Relaxed surfaces of In2SnZnN4 (Pmn21)

Miller indices refer to the conventional cell with roughly a = 6.9 Å, b = 6.0 Å, c = 5.6 Å. A slab's termination, or an adsorbate's site, needn't be the most stable one. Unless it was free, the lattice is the bulk crystal's, which may come from another functional.

A (010) slab with O added as an adsorbate (8 In, 16 N, 1 O, 4 Sn and 4 Zn atoms), relaxed in r2SCAN+rVV10 with the first 20 atoms held:
33
Lattice="5.5825 0 0 0 6.8941 0 0 0 24.2829" pbc="T T F"
N 3.415 1.752 5.955
N 3.415 5.142 5.955
In 5.451 1.735 6.168
In 5.451 5.159 6.168
Sn 2.839 0 6.822
Zn 2.833 3.447 6.823
N 0.774 0 6.948
N 0.804 3.447 6.977
N 3.566 0 8.811
N 3.557 3.447 8.842
Zn 0.016 0 8.931
Sn 0.033 3.447 8.935
N 0.672 1.709 9.848
In 2.842 1.711 9.847
N 0.672 5.185 9.848
In 2.842 5.183 9.847
In 0.051 1.736 11.936
N 3.463 1.738 11.934
In 0.051 5.158 11.936
N 3.463 5.156 11.934
Sn 2.838 0.012 12.878
Zn 2.84 3.431 12.88
N 0.773 0.005 12.956
N 0.803 3.436 12.966
N 3.582 3.395 14.841
N 3.595 6.88 14.814
Sn 0.08 3.467 14.92
Zn 0.052 6.778 14.883
In 2.716 5.147 15.637
N 0.671 5.169 15.846
N 0.525 1.611 15.912
In 2.995 1.673 16.009
O 5.166 1.624 16.926

A (010) slab with O added as an adsorbate (8 In, 16 N, 1 O, 4 Sn and 4 Zn atoms), relaxed in r2SCAN+rVV10 with the first 20 atoms held:
33
Lattice="5.5825 0 0 0 6.8941 0 0 0 24.2829" pbc="T T F"
N 3.415 1.752 5.955
N 3.415 5.142 5.955
In 5.451 1.735 6.168
In 5.451 5.159 6.168
Sn 2.839 0 6.822
Zn 2.833 3.447 6.823
N 0.774 0 6.948
N 0.804 3.447 6.977
N 3.566 0 8.811
N 3.557 3.447 8.842
Zn 0.016 0 8.931
Sn 0.033 3.447 8.935
N 0.672 1.709 9.848
In 2.842 1.711 9.847
N 0.672 5.185 9.848
In 2.842 5.183 9.847
In 0.051 1.736 11.936
N 3.463 1.738 11.934
In 0.051 5.158 11.936
N 3.463 5.156 11.934
Zn 2.751 3.447 12.737
N 0.778 0 12.916
Sn 2.832 0 12.883
N 0.779 3.447 12.943
N 3.652 0 14.825
N 3.679 3.449 14.769
Zn 0.094 0.001 14.923
Sn 0.165 3.448 14.969
In 2.723 1.662 15.732
In 2.723 5.236 15.735
N 0.683 1.676 15.788
N 0.683 5.22 15.787
O 3.637 3.448 16.454

A (010) slab with O added as an adsorbate (8 In, 16 N, 1 O, 4 Sn and 4 Zn atoms), relaxed in r2SCAN+rVV10 with the first 20 atoms held:
33
Lattice="5.5825 0 0 0 6.8941 0 0 0 24.2829" pbc="T T F"
N 3.415 1.752 5.955
N 3.415 5.142 5.955
In 5.451 1.735 6.168
In 5.451 5.159 6.168
Sn 2.839 0 6.822
Zn 2.833 3.447 6.823
N 0.774 0 6.948
N 0.804 3.447 6.977
N 3.566 0 8.811
N 3.557 3.447 8.842
Zn 0.016 0 8.931
Sn 0.033 3.447 8.935
N 0.672 1.709 9.848
In 2.842 1.711 9.847
N 0.672 5.185 9.848
In 2.842 5.183 9.847
In 0.051 1.736 11.936
N 3.463 1.738 11.934
In 0.051 5.158 11.936
N 3.463 5.156 11.934
Sn 2.858 0.023 12.887
Zn 2.832 3.419 12.915
N 0.788 0.007 12.965
N 0.786 3.446 12.979
Zn 5.496 6.625 14.708
N 3.609 3.345 14.838
N 3.565 0.019 14.851
Sn 0.13 3.139 14.983
In 2.787 5.097 15.544
O 0.71 5.099 15.635
In 2.919 1.696 16.31
N 2.857 5.12 18.186
N 2.733 5.124 19.273

A (010) slab with S added as an adsorbate (8 In, 16 N, 1 S, 4 Sn and 4 Zn atoms), relaxed in r2SCAN+rVV10 with the first 20 atoms held:
33
Lattice="5.5825 0 0 0 6.8941 0 0 0 24.2829" pbc="T T F"
N 3.415 1.752 5.955
N 3.415 5.142 5.955
In 5.451 1.735 6.168
In 5.451 5.159 6.168
Sn 2.839 0 6.822
Zn 2.833 3.447 6.823
N 0.774 0 6.948
N 0.804 3.447 6.977
N 3.566 0 8.811
N 3.557 3.447 8.842
Zn 0.016 0 8.931
Sn 0.033 3.447 8.935
N 0.672 1.709 9.848
In 2.842 1.711 9.847
N 0.672 5.185 9.848
In 2.842 5.183 9.847
In 0.051 1.736 11.936
N 3.463 1.738 11.934
In 0.051 5.158 11.936
N 3.463 5.156 11.934
N 0.775 0.005 12.946
Sn 2.84 0.013 12.877
Zn 2.837 3.43 12.88
N 0.795 3.434 12.974
N 3.606 0.005 14.8
N 3.58 3.391 14.819
Sn 0.075 3.477 14.932
Zn 0.071 6.828 14.898
In 2.744 5.157 15.62
N 0.699 5.186 15.816
N 0.687 1.675 15.889
In 2.968 1.68 16.007
S 5.185 1.656 17.345

A (010) slab (8 In, 16 N, 4 Sn and 4 Zn atoms), relaxed in r2SCAN+rVV10 with the first 20 atoms held:
32
Lattice="5.5825 0 0 0 6.8941 0 0 0 24.2829" pbc="T T F"
N 3.415 1.752 5.955
N 3.415 5.142 5.955
In 5.451 1.735 6.168
In 5.451 5.159 6.168
Sn 2.839 0 6.822
Zn 2.833 3.447 6.823
N 0.774 0 6.948
N 0.804 3.447 6.977
N 3.566 0 8.811
N 3.557 3.447 8.842
Zn 0.016 0 8.931
Sn 0.033 3.447 8.935
N 0.672 1.709 9.848
In 2.842 1.711 9.847
N 0.672 5.185 9.848
In 2.842 5.183 9.847
In 0.051 1.736 11.936
N 3.463 1.738 11.934
In 0.051 5.158 11.936
N 3.463 5.156 11.934
Sn 2.825 0 12.847
N 0.767 0 12.941
Zn 2.808 3.447 12.851
N 0.775 3.447 12.971
N 3.596 0 14.805
N 3.567 3.447 14.835
Zn 0.043 0 14.96
Sn 0.048 3.447 14.959
In 2.66 1.713 15.613
In 2.66 5.182 15.613
N 0.624 1.695 15.828
N 0.625 5.198 15.829

A (010) slab (8 In, 16 N, 4 Sn and 4 Zn atoms), relaxed in HSE06+D4 with the first 20 atoms held:
32
Lattice="5.5825 0 0 0 6.8941 0 0 0 24.2829" pbc="T T F"
N 3.415 1.752 5.955
N 3.415 5.142 5.955
In 5.451 1.735 6.168
In 5.451 5.159 6.168
Sn 2.839 0 6.822
Zn 2.833 3.447 6.823
N 0.774 0 6.948
N 0.804 3.447 6.977
N 3.566 0 8.811
N 3.557 3.447 8.842
Zn 0.016 0 8.931
Sn 0.033 3.447 8.935
N 0.672 1.709 9.848
In 2.842 1.711 9.847
N 0.672 5.185 9.848
In 2.842 5.183 9.847
In 0.051 1.736 11.936
N 3.463 1.738 11.934
In 0.051 5.158 11.936
N 3.463 5.156 11.934
Sn 2.823 0 12.815
Zn 2.792 3.447 12.828
N 0.776 0 12.901
N 0.758 3.447 12.953
N 3.57 0 14.768
N 3.563 3.447 14.832
Zn 0.03 0 14.928
Sn 0.036 3.447 14.927
In 2.645 1.712 15.549
In 2.645 5.182 15.549
N 0.628 1.708 15.776
N 0.628 5.186 15.776

A (010) slab with S added as an adsorbate (8 In, 16 N, 1 S, 4 Sn and 4 Zn atoms), relaxed in HSE06+D4 with the first 20 atoms held:
33
Lattice="5.5825 0 0 0 6.8941 0 0 0 24.2829" pbc="T T F"
N 3.415 1.752 5.955
N 3.415 5.142 5.955
In 5.451 1.735 6.168
In 5.451 5.159 6.168
Sn 2.839 0 6.822
Zn 2.833 3.447 6.823
N 0.774 0 6.948
N 0.804 3.447 6.977
N 3.566 0 8.811
N 3.557 3.447 8.842
Zn 0.016 0 8.931
Sn 0.033 3.447 8.935
N 0.672 1.709 9.848
In 2.842 1.711 9.847
N 0.672 5.185 9.848
In 2.842 5.183 9.847
In 0.051 1.736 11.936
N 3.463 1.738 11.934
In 0.051 5.158 11.936
N 3.463 5.156 11.934
Sn 2.835 0.014 12.846
N 0.781 0.006 12.909
Zn 2.826 3.428 12.865
N 0.777 3.433 12.955
N 3.585 0.002 14.766
N 3.583 3.398 14.807
Sn 0.065 3.477 14.9
Zn 0.064 6.832 14.869
In 2.726 5.154 15.549
N 0.687 1.695 15.846
N 0.702 5.174 15.761
In 2.967 1.681 15.949
S 5.18 1.657 17.282
